Relaxed structures: Pd6InSb

In Pd6InSb, every In atom was replaced by Cd, Tl or Pb. Each began in the structure of Pd6InSb, and the atoms and the lattice relaxed within its symmetry.

Pd6InSb (P4/mmm), relaxed in PBEsol (VASP):
{"group": "P4/mmm", "cell": {"a": 5.626, "c": 3.969}, "sites": [["In", "1b", 0, 0, 0.5], ["Pd", "2e", 0, 0.5, 0.5], ["Pd", "4j", 0.2505, 0.2505, 0], ["Sb", "1d", 0.5, 0.5, 0.5]]}

Pd6InSb (P4/mmm), relaxed in N12 (VASP):
{"group": "P4/mmm", "cell": {"a": 5.646, "c": 3.98}, "sites": [["In", "1b", 0, 0, 0.5], ["Pd", "2e", 0, 0.5, 0.5], ["Pd", "4j", 0.251, 0.251, 0], ["Sb", "1d", 0.5, 0.5, 0.5]]}

Pd6CdSb (P4/mmm), relaxed in PBEsol (VASP):
{"group": "P4/mmm", "cell": {"a": 5.6, "c": 3.99}, "sites": [["Cd", "1b", 0, 0, 0.5], ["Pd", "2e", 0, 0.5, 0.5], ["Pd", "4j", 0.2517, 0.2517, 0], ["Sb", "1d", 0.5, 0.5, 0.5]]}

Pd6CdSb (P4/mmm), relaxed in N12 (VASP):
{"group": "P4/mmm", "cell": {"a": 5.624, "c": 4.005}, "sites": [["Cd", "1b", 0, 0, 0.5], ["Pd", "2e", 0, 0.5, 0.5], ["Pd", "4j", 0.2527, 0.2527, 0], ["Sb", "1d", 0.5, 0.5, 0.5]]}

Pd6TlSb (P4/mmm), relaxed in PBEsol (VASP):
{"group": "P4/mmm", "cell": {"a": 5.669, "c": 3.971}, "sites": [["Pd", "2e", 0, 0.5, 0.5], ["Pd", "4j", 0.2536, 0.2536, 0], ["Sb", "1d", 0.5, 0.5, 0.5], ["Tl", "1b", 0, 0, 0.5]]}

Pd6TlSb (P4/mmm), relaxed in N12 (VASP):
{"group": "P4/mmm", "cell": {"a": 5.697, "c": 3.981}, "sites": [["Pd", "2e", 0, 0.5, 0.5], ["Pd", "4j", 0.2545, 0.2545, 0], ["Sb", "1d", 0.5, 0.5, 0.5], ["Tl", "1b", 0, 0, 0.5]]}

Pd6PbSb (P4/mmm), relaxed in PBEsol (VASP):
{"group": "P4/mmm", "cell": {"a": 5.687, "c": 3.994}, "sites": [["Pb", "1b", 0, 0, 0.5], ["Pd", "2e", 0, 0.5, 0.5], ["Pd", "4j", 0.2538, 0.2538, 0], ["Sb", "1d", 0.5, 0.5, 0.5]]}

Pd6PbSb (P4/mmm), relaxed in N12 (VASP):
{"group": "P4/mmm", "cell": {"a": 5.715, "c": 4.005}, "sites": [["Pb", "1b", 0, 0, 0.5], ["Pd", "2e", 0, 0.5, 0.5], ["Pd", "4j", 0.2546, 0.2546, 0], ["Sb", "1d", 0.5, 0.5, 0.5]]}

Pd6CdSb (P4/mmm), held on the lattice of Pd6InSb, relaxed in r2SCAN (VASP):
{"group": "P4/mmm", "cell": {"a": 5.673, "c": 4.004}, "sites": [["Cd", "1b", 0, 0, 0.5], ["Pd", "2e", 0, 0.5, 0.5], ["Pd", "4j", 0.2523, 0.2523, 0], ["Sb", "1d", 0.5, 0.5, 0.5]]}

Pd6CdSb (P4/mmm), held on the lattice of Pd6InSb, relaxed in PBEsol (VASP):
{"group": "P4/mmm", "cell": {"a": 5.626, "c": 3.969}, "sites": [["Cd", "1b", 0, 0, 0.5], ["Pd", "2e", 0, 0.5, 0.5], ["Pd", "4j", 0.2519, 0.2519, 0], ["Sb", "1d", 0.5, 0.5, 0.5]]}

Pd6CdSb (P4/mmm), held on the lattice of Pd6InSb, relaxed in N12 (VASP):
{"group": "P4/mmm", "cell": {"a": 5.646, "c": 3.98}, "sites": [["Cd", "1b", 0, 0, 0.5], ["Pd", "2e", 0, 0.5, 0.5], ["Pd", "4j", 0.2529, 0.2529, 0], ["Sb", "1d", 0.5, 0.5, 0.5]]}
